Relaxed structures: MgSe/CdSe on ZnTe(110)

Each layer is strained to the substrate's lattice, and an alloy is one quasirandom cell.

Bulk MgSe, strained in its (110) plane (MgSe), relaxed in r2SCAN+rVV10:
{"group": "Imm2", "cell": {"a": 4.106, "b": 4.304, "c": 6.087}, "sites": [["Mg", "2a", 0, 0, 0.2544], ["Se", "2b", 0, 0.5, 0.4956]]}

A superlattice of the two layers (8 Cd, 8 Mg and 16 Se atoms), relaxed in r2SCAN:
32
Lattice="4.3042 0 0 0 6.087 0 0 0 33.8105" pbc="T T T"
Mg 0 6.073 1.049
Se 2.152 4.632 1.08
Se 0 1.565 3.089
Mg 2.152 3.029 3.096
Se 2.152 4.604 5.143
Mg 0 6.074 5.137
Se 0 1.559 7.186
Mg 2.152 3.029 7.19
Se 2.152 4.602 9.238
Mg 0 6.072 9.235
Se 0 1.56 11.282
Mg 2.152 3.031 11.288
Se 2.152 4.609 13.335
Mg 0 6.072 13.329
Se 0 1.589 15.345
Mg 2.152 3.03 15.375
Se 2.152 4.525 17.461
Cd 0 6.083 17.479
Se 0 1.496 19.666
Cd 2.152 3.04 19.66
Se 2.152 4.542 21.843
Cd 0 6.081 21.848
Se 0 1.5 24.028
Cd 2.152 3.039 24.026
Se 2.152 4.544 26.207
Cd 0 6.083 26.209
Se 0 1.499 28.392
Cd 2.152 3.038 28.387
Se 2.152 4.539 30.569
Cd 0 6.084 30.574
Se 0 1.481 32.773
Cd 2.152 3.039 32.756
